Relaxed structures from a DFT study of interstitial C near the interface of SiO2 on 4H-SiC(11-20)

They can include metastable forms and reference structures, such as a clean host or a free molecule. Learned potentials proposed many of the starting structures, and made any amorphous part.

A periodic cell (C81H4O57Si106, charge +1, net moment 1 μB), relaxed in r2SCAN:
248
Lattice="10.6618 0 0 0 10.0772 0 0.455 0.5969 26.1351" pbc="T T T"
C 8.106 2.137 0.516
Si 2.808 0.175 0.623
C 2.826 2.095 0.578
C 6.421 9.537 0.601
Si 8.119 0.233 0.712
Si 4.569 5.204 0.718
C 4.556 7.093 0.663
Si 6.346 7.64 0.654
Si 1.02 2.65 0.765
Si 6.329 2.741 0.764
C 0.932 4.546 0.773
C 6.334 4.612 0.812
Si 9.922 5.368 0.791
C 10.057 7.238 0.76
C 1.094 9.532 0.764
Si 1.186 7.686 0.893
Si 9.018 2.748 2.137
Si 0.124 0.189 2.227
Si 5.443 0.167 2.154
C 5.458 2.054 2.248
Si 3.694 2.685 2.182
C 3.68 4.567 2.234
C 7.267 7.124 2.214
Si 9.043 7.788 2.244
C 3.672 9.632 2.193
C 9.011 9.676 2.224
C 0.116 2.072 2.255
C 9.023 4.637 2.268
Si 1.907 5.176 2.288
Si 7.245 5.239 2.308
Si 3.718 7.728 2.255
C 1.983 7.046 2.374
Si 2.792 0.182 3.745
C 2.785 2.074 3.733
C 8.125 2.103 3.714
C 6.349 9.631 3.716
Si 8.119 0.211 3.755
Si 1.004 2.696 3.791
Si 6.342 2.697 3.778
C 1.008 4.577 3.815
C 6.34 4.587 3.808
Si 4.569 5.214 3.78
Si 9.902 5.228 3.808
C 4.605 7.113 3.776
C 9.907 7.13 3.789
Si 1.028 7.734 3.825
Si 6.371 7.747 3.761
C 1.019 9.624 3.764
Si 0.119 0.182 5.307
Si 5.45 0.181 5.278
C 0.115 2.073 5.32
C 5.45 2.074 5.308
Si 3.671 2.697 5.288
Si 9.003 2.708 5.289
C 3.674 4.587 5.313
C 9.005 4.594 5.329
Si 1.9 5.217 5.338
Si 7.229 5.222 5.333
C 1.908 7.112 5.349
C 7.24 7.119 5.307
Si 3.686 7.738 5.307
Si 9.01 7.749 5.318
C 3.675 9.626 5.288
C 9 9.639 5.297
Si 2.779 0.181 6.831
Si 8.108 0.186 6.836
C 2.777 2.075 6.827
C 8.107 2.08 6.833
Si 6.33 2.699 6.85
C 4.566 7.113 6.841
Si 6.34 7.741 6.838
C 1.002 9.629 6.85
C 6.333 9.629 6.827
Si 0.999 2.699 6.859
C 1.004 4.588 6.87
C 6.334 4.588 6.862
Si 4.56 5.218 6.852
Si 9.892 5.223 6.862
C 9.895 7.119 6.856
Si 1.009 7.74 6.869
C 5.435 2.075 8.388
C 10.765 2.078 8.402
Si 3.658 2.697 8.37
Si 8.989 2.702 8.381
C 3.665 4.585 8.388
C 8.997 4.59 8.392
Si 1.891 5.219 8.404
Si 7.222 5.22 8.392
C 1.894 7.115 8.403
C 7.225 7.115 8.377
Si 3.669 7.737 8.37
Si 8.999 7.742 8.386
C 3.66 9.625 8.373
C 8.989 9.631 8.379
Si 5.436 10.258 8.37
Si 10.766 10.261 8.387
C 2.759 2.069 9.9
C 8.091 2.076 9.922
Si 0.985 2.701 9.946
Si 6.315 2.697 9.933
C 1 4.588 9.946
C 6.33 4.585 9.931
Si 4.554 5.214 9.923
Si 9.887 5.22 9.923
C 4.559 7.108 9.896
C 9.891 7.115 9.925
Si 0.999 7.742 9.932
Si 6.334 7.739 9.905
C 0.983 9.633 9.934
C 6.316 9.628 9.916
Si 2.761 10.254 9.909
Si 8.094 10.258 9.913
Si 3.635 2.69 11.431
C 7.242 7.112 11.436
Si 3.663 7.724 11.415
Si 5.407 10.262 11.449
C 5.411 2.075 11.48
C 10.74 2.092 11.512
Si 8.97 2.702 11.46
C 3.66 4.571 11.462
C 9 4.589 11.46
Si 1.895 5.221 11.481
Si 7.222 5.215 11.458
C 1.889 7.116 11.47
Si 9.012 7.745 11.457
C 3.642 9.613 11.452
C 8.973 9.632 11.455
Si 10.747 10.27 11.473
C 2.699 2.046 12.915
C 4.601 7.044 12.888
Si 6.336 7.747 12.932
C 8.048 2.056 12.998
Si 6.292 2.692 13.036
C 6.337 4.575 13.015
Si 4.555 5.165 13.003
Si 9.911 5.239 12.973
C 9.905 7.122 13.014
Si 1.02 7.756 13.016
C 0.957 9.632 13.019
C 6.268 9.636 12.988
Si 2.724 10.247 12.98
Si 8.046 10.236 12.982
Si 0.982 2.736 13.061
C 1.043 4.634 13.061
Si 3.525 2.599 14.442
Si 8.935 2.737 14.445
Si 3.779 7.69 14.361
C 8.997 4.619 14.487
Si 7.245 5.295 14.482
C 7.209 7.156 14.482
Si 8.967 7.712 14.529
C 3.678 9.533 14.47
C 8.941 9.567 14.474
Si 10.651 10.232 14.514
C 5.317 2.043 14.574
C 10.681 2.049 14.589
C 3.68 4.506 14.601
Si 1.943 5.337 14.612
C 2.008 7.226 14.554
Si 5.408 10.223 14.575
H 8.44 9.955 15.369
H 2.828 2.088 15.638
O 4.652 7.236 15.7
O 6.134 9.427 15.841
O 3.018 9.516 15.798
O 5.433 2.698 15.89
O 6.396 5.013 15.851
O 0.91 5.09 15.851
Si 9.961 5.326 15.927
O 9.62 6.94 15.885
Si 6.181 7.776 15.89
O 0.503 9.491 15.89
O 8.415 2.34 15.975
O 0.305 2.448 15.999
Si 4.95 4.29 15.989
Si 1.748 8.455 15.969
Si 9.649 2.816 16.942
O 9.553 4.431 17.237
O 4.362 4.634 17.45
O 6.694 7.342 17.391
O 1.634 7.759 17.431
O 9.66 2.058 18.347
O 8.318 9.058 18.552
Si 6.893 8.04 18.794
C 9.377 8.597 18.944
Si 4.627 4.228 18.979
Si 2.003 7.793 18.984
O 3.606 7.906 19.139
O 4.135 2.727 19.228
O 5.866 9.187 19.161
O 6.203 4.281 19.327
O 3.609 10.398 19.606
O 1.287 9.081 19.721
O 1.557 6.483 19.815
Si 9.4 2.188 19.929
Si 4.423 9.076 19.888
O 3.834 5.202 19.976
O 7.309 7.171 20.055
Si 3.346 1.761 20.222
O 1.777 2.119 20.229
O 7.848 2.43 20.256
Si 10.491 9.383 20.271
O 9.934 0.77 20.512
O 10.241 3.326 20.688
Si 6.932 3.7 20.657
Si 2.568 5.701 20.833
Si 1.04 3.06 21.322
O 7.793 4.921 21.258
O 4.617 8.743 21.444
O 1.777 4.478 21.492
Si 7.259 6.407 21.522
O 10.024 8.519 21.513
O 3.794 1.788 21.765
O 5.854 3.301 21.767
O 3.116 6.66 22.014
O 5.753 6.476 22.093
Si 4.483 7.438 22.402
O 8.248 7.071 22.592
Si 5.052 2.232 22.667
O 1.02 2.324 22.77
Si 9.091 8.411 22.853
O 5.968 0.951 22.956
O 8.073 9.626 23.095
Si 7.246 0.69 23.918
O 8.12 2.058 23.919
O 4.473 7.917 23.929
O 4.548 2.907 24.026
O 10.062 3.807 24.039
O 10.166 8.259 24.034
Si 0.872 3.152 24.164
O 2.244 4.026 24.33
O 7.609 4.593 24.418
Si 8.667 3.338 24.752
Si 3.654 3.674 25.123
O 7.446 7.432 25.443
Si 3.978 8.372 25.396
O 6.5 10.479 25.354
O 4.329 5.107 25.521
Si 7.768 5.809 25.513
Si 10.312 8.997 25.456
O 0.972 9.975 25.539
O 3.885 10.011 25.48
O 9.151 10.129 25.522
O 0.763 2.464 25.627
H 6.022 2.898 25.729
O 9.379 5.668 25.686
O 2.485 7.766 25.698
H 1.914 5.543 26.038

A periodic cell (C81H4O57Si106, charge +1, net moment 1 μB), relaxed in r2SCAN:
248
Lattice="10.6618 0 0 0 10.0772 0 0.455 0.5969 26.1351" pbc="T T T"
C 8.103 2.124 0.513
Si 2.803 0.167 0.625
C 2.822 2.088 0.585
C 6.419 9.528 0.608
Si 8.12 0.22 0.706
Si 4.57 5.195 0.718
C 4.554 7.085 0.664
C 10.048 7.231 0.733
Si 6.346 7.633 0.66
Si 1.019 2.646 0.781
Si 6.328 2.733 0.765
C 0.933 4.54 0.775
C 6.336 4.604 0.81
Si 9.92 5.36 0.782
C 1.085 9.524 0.753
Si 1.172 7.679 0.889
Si 9.02 2.74 2.136
Si 0.125 0.181 2.224
Si 5.447 0.16 2.159
Si 3.698 2.679 2.188
C 3.684 4.561 2.235
C 7.27 7.117 2.216
Si 9.045 7.781 2.231
C 3.674 9.626 2.193
C 9.013 9.668 2.22
C 5.462 2.047 2.252
C 0.118 2.065 2.264
C 9.026 4.63 2.263
Si 1.911 5.172 2.288
Si 7.248 5.233 2.306
Si 3.718 7.722 2.256
C 1.982 7.042 2.369
Si 2.8 0.177 3.748
C 2.793 2.069 3.737
C 8.133 2.098 3.715
C 6.357 9.625 3.719
Si 8.127 0.205 3.754
Si 1.012 2.69 3.797
Si 6.351 2.692 3.781
C 1.016 4.571 3.815
C 6.349 4.582 3.809
Si 4.578 5.209 3.781
Si 9.91 5.223 3.804
C 4.612 7.108 3.775
C 9.914 7.125 3.779
Si 1.035 7.729 3.823
Si 6.379 7.742 3.763
C 1.027 9.618 3.761
Si 0.133 0.178 5.308
Si 5.464 0.176 5.282
C 0.128 2.068 5.325
C 5.464 2.069 5.312
Si 3.685 2.693 5.292
Si 9.017 2.703 5.29
C 3.687 4.583 5.314
C 9.018 4.59 5.328
Si 1.913 5.213 5.338
Si 7.242 5.218 5.333
C 1.922 7.108 5.346
C 7.253 7.114 5.306
Si 3.699 7.734 5.309
Si 9.023 7.744 5.314
C 3.689 9.622 5.289
C 9.013 9.635 5.295
Si 2.798 0.177 6.835
Si 8.127 0.183 6.837
C 2.795 2.071 6.832
C 8.126 2.076 6.835
C 4.585 7.11 6.841
Si 6.359 7.737 6.841
C 1.02 9.625 6.849
C 6.351 9.625 6.829
Si 1.018 2.696 6.862
Si 6.349 2.696 6.852
C 1.022 4.584 6.871
C 6.353 4.585 6.864
Si 4.579 5.215 6.852
Si 9.91 5.219 6.86
C 9.913 7.116 6.851
Si 1.028 7.737 6.868
C 5.459 2.073 8.392
C 10.788 2.075 8.406
Si 3.681 2.695 8.373
Si 9.013 2.7 8.383
C 3.69 4.583 8.389
C 9.021 4.588 8.392
Si 1.915 5.216 8.403
Si 7.246 5.218 8.395
C 1.919 7.112 8.399
C 7.25 7.113 8.379
Si 3.695 7.734 8.374
Si 9.024 7.74 8.385
C 3.685 9.622 8.375
C 9.014 9.628 8.379
Si 5.461 10.255 8.374
Si 10.79 10.259 8.389
C 2.787 2.067 9.904
C 8.12 2.075 9.925
Si 1.014 2.699 9.949
Si 6.344 2.697 9.935
C 1.028 4.586 9.946
C 6.359 4.585 9.936
Si 4.584 5.213 9.924
Si 9.915 5.219 9.923
C 4.59 7.107 9.9
C 9.921 7.114 9.922
Si 1.03 7.74 9.93
Si 6.365 7.737 9.911
C 1.012 9.631 9.933
C 6.346 9.627 9.918
Si 2.791 10.252 9.913
Si 8.123 10.257 9.916
Si 3.668 2.689 11.433
C 7.279 7.114 11.443
Si 3.703 7.723 11.426
C 5.444 2.076 11.482
C 10.772 2.09 11.515
Si 9.002 2.701 11.463
C 3.695 4.571 11.462
C 9.033 4.589 11.461
Si 1.928 5.219 11.478
Si 7.256 5.217 11.465
C 1.928 7.113 11.462
Si 9.048 7.746 11.457
C 3.677 9.612 11.454
C 9.007 9.632 11.456
Si 5.442 10.261 11.453
Si 10.781 10.269 11.474
C 2.733 2.044 12.917
C 4.649 7.045 12.901
C 8.084 2.058 13.001
Si 6.33 2.697 13.037
C 6.377 4.58 13.026
Si 4.597 5.168 13
Si 9.946 5.241 12.973
C 9.95 7.124 13.009
Si 6.384 7.749 12.95
Si 1.067 7.754 13.005
C 0.997 9.63 13.018
C 6.306 9.639 12.99
Si 2.765 10.243 12.984
Si 8.083 10.238 12.986
Si 1.016 2.734 13.064
C 1.078 4.632 13.057
Si 3.564 2.6 14.438
Si 8.97 2.741 14.449
Si 3.86 7.689 14.393
C 9.034 4.622 14.49
Si 7.282 5.311 14.502
C 2.074 7.216 14.532
C 7.26 7.171 14.505
Si 9.019 7.715 14.53
C 3.726 9.532 14.474
C 8.983 9.57 14.472
Si 10.689 10.233 14.512
C 5.354 2.048 14.566
C 10.716 2.049 14.594
C 3.72 4.508 14.587
Si 1.988 5.332 14.6
Si 5.452 10.232 14.578
H 8.489 9.949 15.375
H 2.871 2.096 15.639
O 4.748 7.275 15.745
O 0.965 5.08 15.846
O 3.052 9.501 15.802
O 6.194 9.476 15.845
O 5.478 2.706 15.879
O 6.427 5.028 15.874
Si 10.013 5.327 15.918
O 9.702 6.939 15.866
Si 1.78 8.436 15.912
O 0.549 9.481 15.877
O 0.34 2.44 16.008
O 8.448 2.355 15.98
Si 4.985 4.293 15.97
Si 6.289 7.829 15.965
Si 9.684 2.818 16.948
O 9.615 4.44 17.238
O 4.33 4.604 17.413
O 6.923 7.492 17.433
O 1.684 7.665 17.352
O 9.681 2.081 18.36
Si 1.725 7.987 18.893
Si 7.132 8.126 18.911
Si 4.529 4.245 18.952
O 8.556 8.922 18.983
O 5.794 9.034 19.145
O 4.028 2.767 19.285
O 6.062 4.389 19.395
O 3.239 7.971 19.383
O 0.595 8.995 19.375
O 3.602 10.384 19.611
O 3.608 5.275 19.816
Si 9.27 2.14 19.914
C 10.647 6.189 19.878
O 1.27 6.502 19.877
Si 4.382 9.027 19.903
Si 9.762 9.252 20.02
O 7.717 2.485 20.121
Si 3.285 1.729 20.247
O 1.704 2.041 20.249
O 7.188 7.103 20.153
O 9.63 0.692 20.501
Si 6.837 3.719 20.656
O 10.134 3.207 20.766
Si 2.539 5.617 20.92
Si 0.944 2.949 21.346
O 7.729 4.868 21.332
O 9.739 8.4 21.384
O 1.668 4.418 21.455
O 4.592 8.684 21.46
Si 7.185 6.358 21.588
O 5.761 3.264 21.747
O 3.724 1.746 21.792
O 3.036 6.63 22.036
O 5.652 6.364 22.145
Si 4.448 7.399 22.428
Si 4.996 2.198 22.676
O 8.118 7.008 22.728
O 1.014 2.272 22.81
Si 8.993 8.361 22.832
O 5.92 0.929 22.968
O 7.999 9.591 23.107
Si 7.207 0.673 23.923
O 8.084 2.04 23.913
O 4.429 7.892 23.939
O 4.517 2.892 24.034
O 10.047 3.774 24.035
O 10.148 8.288 23.959
Si 0.857 3.129 24.186
O 2.226 4.017 24.327
O 7.597 4.574 24.424
Si 8.646 3.314 24.747
Si 3.637 3.667 25.134
Si 3.966 8.364 25.411
Si 10.306 8.989 25.41
O 6.479 10.474 25.369
O 4.32 5.099 25.522
Si 7.769 5.8 25.507
O 7.449 7.425 25.456
O 0.968 9.967 25.524
O 3.877 10.001 25.48
O 9.144 10.12 25.51
O 0.756 2.456 25.65
H 6.014 2.892 25.733
O 9.381 5.653 25.674
O 2.475 7.753 25.701
H 1.918 5.533 26.041

A periodic cell (C81H4O57Si106, charge +2), relaxed in r2SCAN:
248
Lattice="10.6618 0 0 0 10.0772 0 0.455 0.5969 26.1351" pbc="T T T"
C 8.066 2.127 0.512
Si 2.765 0.204 0.595
C 2.798 2.13 0.564
C 4.533 7.127 0.616
Si 4.55 5.23 0.698
C 10.017 7.239 0.747
C 1.045 9.544 0.733
C 6.346 9.632 0.691
Si 8.078 0.257 0.77
Si 0.992 2.674 0.767
Si 6.294 2.762 0.753
C 0.91 4.568 0.774
C 6.326 4.656 0.76
Si 9.896 5.366 0.776
Si 1.147 7.698 0.872
Si 6.196 7.81 0.89
Si 8.994 2.762 2.139
Si 0.099 0.21 2.224
Si 5.392 0.228 2.242
Si 3.663 2.72 2.177
C 3.669 4.605 2.218
C 7.252 7.148 2.211
Si 9.041 7.812 2.248
C 3.633 9.669 2.182
C 8.986 9.691 2.247
C 0.091 2.092 2.252
C 5.433 2.102 2.254
C 8.995 4.657 2.252
Si 1.888 5.2 2.281
Si 7.223 5.253 2.285
Si 3.673 7.772 2.265
C 1.957 7.073 2.352
C 2.768 2.104 3.726
C 8.106 2.126 3.712
C 6.328 9.66 3.746
Si 2.763 0.214 3.751
Si 8.104 0.236 3.782
Si 0.986 2.72 3.794
Si 6.329 2.731 3.788
C 0.994 4.601 3.804
C 6.326 4.62 3.788
Si 4.552 5.239 3.776
Si 9.887 5.247 3.803
C 4.585 7.143 3.761
C 9.892 7.148 3.779
Si 1.012 7.759 3.823
Si 6.341 7.782 3.802
C 0.998 9.646 3.755
Si 0.109 0.206 5.313
Si 5.436 0.211 5.308
C 0.105 2.095 5.317
C 5.44 2.102 5.308
Si 3.66 2.723 5.291
Si 8.996 2.729 5.295
C 3.665 4.613 5.302
C 8.997 4.616 5.319
Si 1.89 5.239 5.335
Si 7.223 5.242 5.329
C 1.898 7.135 5.334
C 7.236 7.139 5.301
Si 3.67 7.765 5.312
Si 9.007 7.771 5.323
C 3.662 9.653 5.282
C 8.991 9.66 5.303
Si 2.774 0.204 6.837
Si 8.106 0.207 6.849
C 2.774 2.097 6.823
C 8.105 2.1 6.831
Si 4.559 5.24 6.848
C 4.565 7.135 6.827
C 9.895 7.138 6.845
Si 6.336 7.764 6.846
C 0.999 9.649 6.842
C 6.33 9.65 6.832
Si 0.997 2.72 6.863
Si 6.329 2.722 6.856
C 1.003 4.608 6.86
C 6.333 4.611 6.85
Si 9.891 5.242 6.86
Si 1.008 7.761 6.866
Si 5.44 0.201 8.38
Si 10.771 0.203 8.391
C 5.44 2.094 8.386
C 10.77 2.095 8.399
Si 3.663 2.717 8.372
Si 8.996 2.72 8.386
C 3.672 4.604 8.377
C 9.003 4.608 8.384
Si 1.897 5.237 8.399
Si 7.229 5.238 8.389
C 1.901 7.133 8.385
C 7.233 7.133 8.365
Si 3.675 7.756 8.369
Si 9.007 7.76 8.386
C 3.665 9.644 8.365
C 8.996 9.648 8.377
C 2.771 2.085 9.896
C 8.104 2.092 9.922
Si 0.997 2.716 9.949
Si 6.329 2.714 9.934
C 1.012 4.602 9.934
C 6.344 4.602 9.921
Si 4.569 5.231 9.917
Si 9.901 5.235 9.92
C 4.575 7.124 9.882
C 9.907 7.13 9.911
Si 1.015 7.757 9.921
Si 6.349 7.755 9.902
C 0.996 9.648 9.926
C 6.33 9.644 9.91
Si 2.773 10.271 9.91
Si 8.107 10.274 9.919
Si 3.654 2.704 11.43
C 1.914 7.126 11.441
C 7.268 7.126 11.419
Si 3.688 7.738 11.41
C 3.663 9.627 11.44
Si 5.428 10.277 11.447
C 5.431 2.09 11.474
C 10.759 2.103 11.511
Si 8.989 2.714 11.464
C 3.681 4.585 11.45
C 9.02 4.601 11.452
Si 1.915 5.231 11.47
Si 7.244 5.23 11.452
Si 9.036 7.757 11.452
C 8.994 9.644 11.451
Si 10.767 10.282 11.474
C 2.723 2.057 12.91
C 4.642 7.055 12.871
Si 6.374 7.762 12.923
C 8.075 2.065 13
Si 6.32 2.708 13.031
C 1.068 4.638 13.045
C 6.367 4.59 13.006
Si 4.587 5.18 12.99
Si 9.939 5.246 12.969
C 9.941 7.129 12.997
Si 1.057 7.762 12.987
C 0.985 9.639 13.01
C 6.295 9.651 12.975
Si 8.073 10.246 12.985
Si 2.752 10.256 12.973
Si 1.006 2.742 13.066
Si 3.554 2.615 14.435
Si 3.845 7.699 14.357
Si 8.963 2.739 14.455
C 9.027 4.618 14.483
Si 7.281 5.316 14.475
C 2.065 7.221 14.491
C 7.254 7.175 14.462
Si 9.012 7.714 14.522
C 3.715 9.543 14.45
C 8.975 9.57 14.47
Si 10.685 10.226 14.519
C 10.712 2.044 14.602
C 5.343 2.062 14.56
C 3.714 4.522 14.582
Si 1.978 5.342 14.588
Si 5.437 10.247 14.561
H 8.476 9.949 15.37
H 2.858 2.11 15.634
O 4.735 7.277 15.702
O 6.436 5.037 15.845
O 0.951 5.072 15.824
O 3.038 9.512 15.769
O 6.181 9.48 15.82
O 5.468 2.721 15.873
Si 10.002 5.313 15.921
O 9.676 6.926 15.863
Si 6.271 7.832 15.896
Si 1.788 8.419 15.892
O 0.538 9.451 15.881
O 8.443 2.343 15.987
O 0.334 2.42 16.022
Si 4.99 4.315 15.962
Si 9.679 2.793 16.961
O 9.612 4.413 17.243
O 6.931 7.48 17.345
O 1.76 7.554 17.258
O 4.406 4.666 17.424
O 9.661 2.01 18.368
Si 1.987 7.703 18.817
Si 7.188 8.043 18.818
Si 4.644 4.186 18.928
O 8.748 8.599 18.93
O 3.93 2.771 19.141
O 3.548 7.995 19.072
O 6.04 9.132 19.165
O 6.215 4.065 19.281
O 0.852 8.85 19.269
O 3.79 10.386 19.646
O 1.644 6.412 19.731
Si 10.011 9.134 19.725
Si 4.56 9.013 19.816
Si 9.357 1.986 19.946
O 3.978 5.221 19.968
O 7.083 6.921 19.96
Si 3.313 1.72 20.164
O 1.707 1.874 20.215
O 7.821 2.278 20.302
O 9.74 10.53 20.422
Si 6.942 3.586 20.642
O 10.205 3.052 20.796
Si 2.634 5.605 20.756
O 7.792 4.825 21.248
Si 1.066 2.896 21.299
O 1.804 4.337 21.297
C 10.373 7.91 21.262
Si 7.194 6.304 21.437
O 4.689 8.584 21.366
O 3.703 1.913 21.716
O 5.867 3.265 21.778
O 10.975 7.252 21.934
O 3.123 6.535 21.999
O 5.789 6.376 22.238
O 8.282 7.156 22.312
Si 4.484 7.342 22.378
Si 4.935 2.308 22.653
O 1.112 2.27 22.8
O 5.716 0.976 23.069
O 7.508 9.373 23.444
Si 8.28 8.009 23.682
O 8.034 1.888 23.923
O 4.402 7.918 23.883
Si 6.953 0.687 24.04
O 4.466 3.044 23.989
O 9.999 3.652 23.98
O 9.837 8.266 24.072
Si 0.853 3.116 24.154
O 2.153 4.093 24.341
O 7.596 4.42 24.38
Si 8.634 3.167 24.722
O 7.483 7.197 24.889
Si 3.578 3.75 25.115
Si 3.917 8.392 25.339
Si 7.78 5.65 25.417
O 3.808 10.023 25.443
O 4.267 5.178 25.514
Si 10.239 9.013 25.462
O 0.902 9.982 25.497
O 6.314 10.658 25.543
O 0.743 2.47 25.638
O 9.384 5.614 25.648
O 9.054 10.107 25.592
H 5.951 2.978 25.727
O 2.444 7.767 25.68
H 1.882 5.565 26.035

A periodic cell (C81H4O57Si106, charge +2), relaxed in r2SCAN:
248
Lattice="10.6618 0 0 0 10.0772 0 0.455 0.5969 26.1351" pbc="T T T"
C 8.091 2.132 0.527
Si 2.799 0.173 0.617
C 2.814 2.094 0.583
C 6.404 9.534 0.625
Si 8.104 0.236 0.731
Si 4.558 5.204 0.718
C 4.541 7.092 0.657
Si 6.331 7.634 0.657
Si 1.009 2.646 0.767
Si 6.317 2.739 0.77
C 0.922 4.542 0.783
C 6.322 4.609 0.822
Si 9.911 5.363 0.8
C 10.051 7.23 0.797
C 1.082 9.526 0.769
Si 1.178 7.677 0.906
Si 9.011 2.741 2.14
Si 0.118 0.184 2.236
Si 5.437 0.162 2.17
Si 3.686 2.68 2.182
C 3.675 4.563 2.241
C 7.262 7.119 2.22
C 3.665 9.628 2.196
C 9.005 9.671 2.24
C 5.451 2.048 2.259
C 0.109 2.066 2.263
C 9.016 4.629 2.279
Si 1.903 5.172 2.289
Si 7.239 5.234 2.31
Si 3.716 7.725 2.251
Si 9.036 7.783 2.263
C 1.984 7.04 2.384
Si 2.794 0.177 3.749
C 2.785 2.068 3.74
C 8.124 2.097 3.725
C 6.349 9.624 3.729
Si 8.119 0.206 3.768
Si 1.004 2.689 3.793
Si 6.342 2.692 3.782
C 1.008 4.569 3.822
C 6.339 4.58 3.816
Si 4.568 5.209 3.779
Si 9.902 5.222 3.811
C 4.607 7.107 3.776
C 9.91 7.122 3.801
Si 1.031 7.728 3.831
Si 6.372 7.741 3.766
C 1.021 9.617 3.77
Si 0.127 0.176 5.313
Si 5.457 0.173 5.287
C 0.12 2.064 5.327
C 5.455 2.065 5.316
Si 3.678 2.691 5.288
Si 9.01 2.701 5.292
C 3.681 4.579 5.318
C 9.011 4.585 5.337
Si 1.908 5.211 5.336
Si 7.237 5.216 5.333
C 7.249 7.11 5.31
Si 3.696 7.731 5.308
Si 9.019 7.741 5.327
C 3.683 9.619 5.292
C 9.008 9.631 5.305
C 1.919 7.104 5.351
Si 2.794 0.172 6.835
Si 8.123 0.177 6.844
C 2.789 2.065 6.833
C 8.12 2.069 6.84
Si 6.345 2.692 6.85
Si 4.575 5.212 6.848
C 4.584 7.104 6.84
Si 6.356 7.732 6.842
C 6.349 9.619 6.832
Si 1.014 2.692 6.858
C 1.018 4.578 6.873
C 6.348 4.578 6.867
Si 9.908 5.216 6.86
C 9.913 7.109 6.858
Si 1.027 7.732 6.87
C 1.018 9.619 6.852
C 5.454 2.063 8.393
C 10.784 2.066 8.405
Si 3.678 2.689 8.367
Si 9.011 2.694 8.379
C 3.688 4.575 8.389
C 9.018 4.579 8.395
Si 1.915 5.211 8.398
Si 7.246 5.213 8.389
C 1.92 7.105 8.397
C 7.251 7.105 8.377
Si 3.695 7.727 8.371
Si 9.024 7.732 8.389
C 3.684 9.614 8.374
C 9.013 9.62 8.382
Si 5.458 10.246 8.375
Si 10.788 10.251 8.391
C 2.784 2.057 9.9
C 8.118 2.063 9.925
Si 1.011 2.693 9.941
Si 6.346 2.69 9.925
C 1.029 4.576 9.941
C 6.359 4.574 9.933
Si 4.585 5.207 9.916
Si 9.919 5.212 9.918
C 4.594 7.097 9.894
C 9.925 7.104 9.92
Si 1.033 7.73 9.926
Si 6.368 7.726 9.908
C 1.014 9.621 9.931
C 6.349 9.615 9.916
Si 2.79 10.242 9.912
Si 8.123 10.246 9.918
Si 3.666 2.682 11.42
C 7.286 7.1 11.435
Si 3.706 7.71 11.418
C 3.682 9.6 11.45
C 5.441 2.06 11.478
C 10.773 2.078 11.514
Si 9.003 2.694 11.455
C 3.698 4.56 11.457
C 9.037 4.577 11.456
Si 1.931 5.21 11.469
Si 7.264 5.207 11.454
C 1.933 7.102 11.451
Si 9.056 7.733 11.456
C 9.011 9.62 11.454
Si 5.446 10.245 11.451
Si 10.785 10.257 11.475
C 2.74 2.03 12.912
C 4.659 7.033 12.887
Si 6.396 7.729 12.943
C 8.081 2.039 13.002
Si 6.332 2.689 13.007
C 1.086 4.619 13.046
C 6.381 4.561 13.017
Si 4.604 5.157 12.993
Si 9.956 5.231 12.97
C 9.958 7.113 13.003
Si 1.078 7.742 12.996
C 1.004 9.618 13.011
C 6.315 9.622 12.983
Si 2.771 10.23 12.978
Si 8.095 10.221 12.989
Si 1.016 2.727 13.058
Si 3.551 2.605 14.431
Si 8.977 2.731 14.446
Si 3.872 7.668 14.383
C 9.047 4.608 14.479
Si 7.299 5.29 14.493
C 7.267 7.149 14.493
C 2.088 7.208 14.501
Si 9.029 7.697 14.531
C 3.725 9.528 14.476
C 8.992 9.555 14.475
Si 10.709 10.206 14.523
C 5.358 2.022 14.597
C 10.727 2.028 14.595
C 3.732 4.494 14.583
Si 1.996 5.326 14.591
Si 5.481 10.198 14.579
H 8.503 9.935 15.38
H 2.88 2.082 15.639
O 4.755 7.244 15.722
O 0.97 5.058 15.82
O 6.206 9.442 15.84
O 3.064 9.488 15.779
O 5.507 2.684 15.851
O 6.445 4.984 15.855
Si 10.024 5.314 15.92
O 9.706 6.923 15.858
Si 1.802 8.389 15.933
O 0.57 9.44 15.873
O 8.451 2.34 15.965
O 0.338 2.428 15.993
Si 4.986 4.294 15.984
Si 6.293 7.792 15.959
Si 9.681 2.809 16.946
O 9.61 4.426 17.224
O 1.758 7.511 17.273
O 4.348 4.588 17.415
O 6.917 7.433 17.409
O 9.666 2.056 18.339
Si 1.829 7.784 18.859
Si 7.167 8.081 18.877
O 8.654 8.767 18.881
Si 4.543 4.261 18.981
O 3.396 8.049 19.129
O 0.716 8.971 19.079
O 5.922 9.078 19.143
O 3.935 2.821 19.285
O 6.114 4.266 19.333
O 3.754 10.436 19.628
Si 9.936 9.217 19.75
O 1.447 6.532 19.817
Si 4.459 9.03 19.84
Si 9.293 2.09 19.908
O 3.771 5.344 19.87
O 7.203 7.037 20.093
O 7.742 2.396 20.169
Si 3.281 1.731 20.251
O 1.681 1.938 20.257
O 9.66 0.59 20.38
Si 6.857 3.657 20.639
O 10.146 3.156 20.752
Si 2.488 5.707 20.776
Si 0.987 2.965 21.301
O 1.731 4.398 21.327
O 7.738 4.829 21.302
O 4.619 8.619 21.39
Si 7.188 6.319 21.539
C 10.252 8.536 21.533
O 5.779 3.245 21.743
O 3.687 1.792 21.81
O 0.74 8.411 21.838
O 3.062 6.565 22.025
O 5.715 6.379 22.196
Si 4.431 7.359 22.388
O 8.231 7.005 22.572
Si 4.97 2.218 22.671
O 1.012 2.315 22.791
O 5.876 0.933 22.99
Si 8.962 8.363 22.975
O 7.942 9.568 23.179
Si 7.151 0.696 23.945
O 8.065 2.035 23.931
O 4.406 7.901 23.906
O 4.525 2.917 24.042
O 10.031 3.785 24.049
O 10.042 8.175 24.144
Si 0.851 3.148 24.166
O 2.212 4.041 24.34
O 7.588 4.581 24.433
Si 8.637 3.317 24.747
Si 3.626 3.686 25.122
O 7.43 7.424 25.448
Si 3.949 8.359 25.375
O 6.454 10.498 25.404
O 4.308 5.112 25.532
Si 7.757 5.799 25.519
Si 10.282 8.986 25.505
O 3.857 9.999 25.477
O 9.14 10.133 25.55
O 0.751 2.461 25.635
O 0.951 9.96 25.555
H 6.006 2.901 25.738
O 9.366 5.667 25.699
O 2.462 7.752 25.713
H 1.897 5.54 26.045
